Relaxed surfaces of CdMg2P2 (I-42d)

Miller indices refer to the conventional cell with roughly a = 6.1 Å, c = 11.8 Å. A slab's termination, or an adsorbate's site, needn't be the most stable one. Unless it was free, the lattice is the bulk crystal's, which may come from another functional.

A (001) slab (12 Cd, 24 Mg and 24 P atoms), relaxed in r2SCAN with the first 34 atoms held:
60
Lattice="6.1977 0 0 0 12.3954 0 0 0 32.0859" pbc="T T F"
P 4.648 1.638 11.616
P 1.549 4.56 11.616
P 4.648 7.835 11.616
P 1.549 10.758 11.616
Mg 0 0 12.909
Mg 0 6.198 12.909
Cd 0 3.099 13.092
Cd 0 9.297 13.092
Mg 3.099 3.099 13.275
Mg 3.099 9.297 13.275
P 1.461 1.549 14.567
P 4.737 4.648 14.567
P 1.461 7.747 14.567
P 4.737 10.846 14.567
Mg 3.099 0 15.86
Mg 3.099 6.198 15.86
Cd 0 0 16.043
Cd 0 6.198 16.043
Mg 0 3.099 16.226
Mg 0 9.297 16.226
P 4.648 1.461 17.518
P 1.549 4.737 17.518
P 4.648 7.659 17.518
P 1.549 10.934 17.518
Mg 3.099 3.099 18.811
Mg 3.099 9.297 18.811
Cd 3.099 0 18.994
Cd 3.099 6.198 18.994
Mg 0 0 19.177
Mg 0 6.198 19.177
P 1.638 1.549 20.469
P 4.56 4.648 20.469
P 1.638 7.747 20.469
P 4.56 10.846 20.469
Cd 3.1 0 7.534
P 4.67 4.748 8.622
P 1.53 7.645 8.622
P 1.57 1.439 8.791
P 4.629 10.956 8.792
Cd 3.126 3.19 9.746
Cd 3.072 9.205 9.744
Mg 6.15 3.195 9.899
Mg 0.001 6.197 9.865
Mg 0.049 9.198 9.898
Mg 0.001 0 9.997
Mg 3.1 6.198 10.007
Mg 3.1 0 10.51
Mg 0 9.296 21.576
Mg 0 3.099 22.016
Mg 6.196 0.057 22.102
Mg 0.001 6.142 22.102
Mg 3.162 0.152 22.164
Mg 3.034 6.045 22.164
Cd 3.098 9.297 22.208
Cd 3.099 3.1 23.087
P 4.746 7.753 23.295
P 1.449 10.841 23.295
P 4.834 1.475 23.503
P 1.362 4.724 23.504
Cd 6.196 9.298 24.528

A (110) slab (6 Cd, 12 Mg and 12 P atoms), relaxed in r2SCAN:
30
Lattice="7.3511 0 0 -2.1259 7.037 0 0 0 25.461" pbc="T T F"
P -1.037 6.029 7.101
Cd -1.039 3.526 7.158
P 3.84 2.793 7.349
Mg 1.843 1.261 7.607
Mg 3.994 5.426 7.607
P 0.211 2.569 9.225
Mg -0.004 5.363 9.363
Mg 5.094 1.756 9.474
Cd 2.587 3.598 9.474
P 2.555 6.199 9.53
Mg 1.111 1.888 11.588
P 3.72 2.641 11.634
Cd 3.591 0.056 11.679
Mg 3.965 5.217 11.677
P -0.979 6.221 11.663
Cd 7.267 0.056 13.782
P 0.044 2.641 13.827
Mg 0.29 5.217 13.784
P 2.697 6.221 13.798
Mg 4.787 1.888 13.873
P -1.121 6.199 15.931
Mg 1.418 1.756 15.987
Cd 6.262 3.598 15.987
Mg 3.672 5.363 16.098
P 3.886 2.569 16.236
Mg 5.518 1.261 17.854
Mg 0.318 5.426 17.854
P 0.165 2.793 18.112
Cd 2.636 3.526 18.303
P 2.638 6.029 18.36

A (001) slab (6 Cd, 12 Mg and 12 P atoms), relaxed in r2SCAN with the first 17 atoms held:
30
Lattice="6.1977 0 0 0 6.1977 0 0 0 31.9031" pbc="T T F"
P 1.638 1.549 11.616
P 4.56 4.648 11.616
Mg 0 0 12.909
Cd 3.099 0 13.092
Mg 3.099 3.099 13.275
P 4.648 1.461 14.567
P 1.549 4.737 14.567
Mg 0 3.099 15.86
Cd 0 0 16.043
Mg 3.099 0 16.226
P 1.461 1.549 17.518
P 4.737 4.648 17.518
Mg 3.099 3.099 18.811
Cd 0 3.099 18.994
Mg 0 0 19.177
P 4.648 1.638 20.469
P 1.549 4.56 20.469
Cd 0 3.099 7.136
P 4.786 1.589 8.742
P 1.411 4.608 8.742
Cd 3.099 3.099 9.822
Mg 3.099 0 9.879
Mg 0 0 9.962
Mg 0 3.099 10.373
Mg 3.099 0 21.933
Mg 0 0 22.123
Mg 0 3.099 22.218
Cd 3.099 3.099 22.478
P 1.537 1.427 23.321
P 4.661 4.77 23.321

A (112) slab (6 Cd, 12 Mg and 12 P atoms), relaxed in r2SCAN with the first 10 atoms held:
30
Lattice="7.3511 0 0 0 8.7649 0 0 0 23.2852" pbc="T T F"
Mg 4.348 4.382 10.709
Mg 0.673 6.574 10.709
Mg 4.642 0 10.926
Mg 0.966 2.191 10.926
P 5.717 2.254 11.647
P 2.041 8.702 11.647
P 1.967 4.445 11.747
P 5.643 6.511 11.747
Cd 6.864 4.382 12.577
Cd 3.189 6.574 12.577
Mg 3.199 2.364 7.478
Mg 6.874 8.593 7.478
Mg 7.164 4.49 7.901
Mg 3.488 6.467 7.901
P 4.429 0.123 7.961
P 0.754 2.068 7.961
P 4.651 4.306 7.996
P 0.975 6.651 7.996
Cd 2.042 0.04 9.139
Cd 5.718 2.151 9.139
Mg 5.159 2.297 14.298
Mg 1.483 8.659 14.298
Mg 1.862 4.423 14.639
Mg 5.537 6.533 14.639
P 6.408 0.151 15.146
P 2.732 2.04 15.146
P 6.619 4.305 15.124
P 2.944 6.651 15.124
Cd 4.02 0.046 16.021
Cd 0.344 2.145 16.021

A (111) slab (10 Cd, 20 Mg and 20 P atoms), relaxed in r2SCAN with the first 18 atoms held:
50
Lattice="8.7649 0 0 -4.3824 12.5912 0 0 0 24.7147" pbc="T T F"
Mg 4.382 1.412 10.399
P 2.129 2.646 10.79
P 6.636 2.603 10.907
Mg 2.191 10.132 11.298
Cd 0 4.008 11.362
Mg -2.191 10.475 11.426
P 0.062 11.708 11.817
P 4.32 11.665 11.934
Mg 4.382 6.603 12.326
Cd 6.574 0.478 12.389
Mg 0 6.945 12.453
P -2.254 8.179 12.844
P 2.254 8.136 12.961
Mg 2.191 3.074 13.353
Cd 4.382 9.541 13.416
Mg 6.574 3.416 13.48
P 0.062 4.65 13.871
P 4.32 4.606 13.988
Mg -2.32 11.74 7.592
P 0.133 0.663 7.657
Mg 2.263 12.278 7.739
P 4.253 0.605 7.806
Cd 2.139 2.04 8.258
Mg 0.226 8.235 8.545
P 2.142 9.819 8.602
P -2.053 9.487 8.705
Mg 4.282 8.614 8.817
Cd -0.029 11.129 9.359
Mg 6.408 4.627 9.482
P 4.476 6.214 9.636
P -0.082 5.991 9.656
Mg 2.339 5.076 9.951
Mg 0 1.006 10.208
Cd -2.13 7.508 10.417
Mg 0.107 12.082 14.429
Cd 2.178 6.06 14.501
Mg 4.345 12.452 14.622
P 2.327 0.973 14.881
P 6.54 1.174 14.856
Cd 4.356 2.366 15.379
Mg -2.164 8.522 15.488
Mg 2.225 8.968 15.727
P 4.486 10.129 15.903
P -0.088 10.061 16.008
Mg -0.122 5.38 16.287
Mg 4.469 5.98 16.431
Cd -2.148 11.466 16.383
P 2.068 6.602 17.004
P -2.052 6.563 17.173
Cd -0.063 8.077 17.601
